Relaxed structures: CdSe/Al0.6875Ga0.3125Sb on InAs(110)

Each layer is strained to the substrate's lattice, and an alloy is one quasirandom cell.

A superlattice of the two layers (Al22Cd32Ga10Sb32Se32), relaxed in r2SCAN:
128
Lattice="8.6069 0 0 0 12.172 0 0 0 34.8906" pbc="T T T"
Cd 0 6.032 1.009
Cd 4.303 6.026 0.997
Se 2.154 10.481 1.03
Se 6.453 10.481 1.024
Cd 0 12.08 0.977
Cd 4.303 12.081 0.993
Se 2.149 4.407 1.055
Se 6.459 4.409 1.059
Cd 2.15 2.814 3.228
Cd 6.457 2.813 3.23
Cd 2.153 8.922 3.202
Cd 6.454 8.924 3.198
Se 0 1.287 3.265
Se 4.303 1.291 3.276
Se 0 7.391 3.289
Se 4.304 7.387 3.279
Se 2.152 4.341 5.397
Se 6.455 4.341 5.397
Se 2.152 10.427 5.392
Se 6.455 10.426 5.391
Cd 0 11.966 5.45
Cd 0 5.881 5.459
Cd 4.304 5.882 5.453
Cd 4.304 11.965 5.456
Se 0 1.303 7.623
Se 4.304 1.305 7.626
Cd 2.152 2.845 7.582
Cd 6.456 2.845 7.581
Se 0 7.392 7.627
Se 4.304 7.391 7.625
Cd 2.152 8.933 7.576
Cd 6.455 8.934 7.576
Se 2.152 4.348 9.766
Se 6.455 4.348 9.764
Cd 0 5.889 9.807
Cd 4.303 5.891 9.807
Se 2.152 10.433 9.762
Se 6.455 10.432 9.764
Cd 0 11.975 9.806
Cd 4.304 11.974 9.806
Cd 2.152 2.838 11.933
Cd 6.455 2.838 11.93
Cd 2.152 8.925 11.931
Cd 6.455 8.927 11.935
Se 0 1.298 11.995
Se 4.303 1.299 11.993
Se 0 7.386 11.993
Se 4.303 7.386 11.996
Se 2.152 4.334 14.117
Se 6.454 4.336 14.112
Se 2.151 10.424 14.114
Se 6.456 10.424 14.119
Cd 0.001 5.861 14.162
Cd 4.302 5.864 14.169
Cd 4.303 11.95 14.165
Cd 0 11.952 14.17
Se 4.305 1.362 16.339
Se 8.605 1.361 16.349
Se 0 7.452 16.33
Se 4.303 7.451 16.342
Cd 2.151 2.984 16.413
Cd 6.455 2.983 16.405
Cd 2.152 9.072 16.408
Cd 6.455 9.072 16.413
Al 8.603 6.25 18.442
Al 4.307 0.157 18.451
Al 8.604 0.157 18.465
Sb 2.15 4.738 18.528
Sb 6.457 4.73 18.522
Al 4.308 6.248 18.456
Sb 2.153 10.82 18.526
Sb 6.454 10.808 18.54
Sb 0 1.708 20.647
Sb 4.304 1.711 20.625
Sb 4.31 7.802 20.639
Sb 8.599 7.806 20.616
Al 2.153 3.255 20.714
Al 6.455 3.255 20.713
Al 2.15 9.341 20.712
Ga 6.455 9.338 20.723
Al 4.303 0.206 22.827
Ga 8.606 0.196 22.834
Ga 4.305 6.302 22.828
Al 8.605 6.308 22.819
Sb 2.157 4.771 22.891
Sb 6.45 4.769 22.891
Sb 2.146 10.843 22.897
Sb 6.46 10.839 22.892
Sb 4.306 1.711 25.022
Sb 8.605 1.707 25.015
Sb 0.001 7.811 25.018
Sb 4.304 7.808 25.012
Al 2.153 3.252 25.07
Al 6.455 3.252 25.069
Ga 2.151 9.335 25.065
Ga 6.457 9.334 25.066
Al 4.305 0.197 27.207
Al 8.606 0.195 27.208
Al 4.307 6.296 27.207
Al 8.604 6.301 27.206
Sb 2.154 10.832 27.247
Sb 2.149 4.757 27.264
Sb 6.459 4.752 27.262
Sb 6.454 10.825 27.255
Sb 0.001 1.701 29.405
Sb 4.303 1.706 29.395
Sb 4.308 7.799 29.402
Sb 8.601 7.804 29.394
Ga 6.454 9.33 29.449
Al 2.152 3.248 29.463
Al 6.455 3.247 29.464
Al 2.15 9.337 29.451
Al 4.304 0.222 31.593
Ga 8.605 0.209 31.585
Ga 4.306 6.292 31.567
Al 8.604 6.296 31.572
Sb 6.46 10.848 31.629
Sb 2.147 10.854 31.647
Sb 2.158 4.759 31.661
Sb 6.448 4.755 31.665
Sb 4.305 7.759 33.748
Sb 4.305 1.687 33.784
Sb 8.605 1.681 33.762
Al 2.153 3.199 33.835
Al 6.454 3.201 33.841
Sb 0 7.765 33.764
Ga 2.152 9.259 33.763
Ga 6.456 9.26 33.753
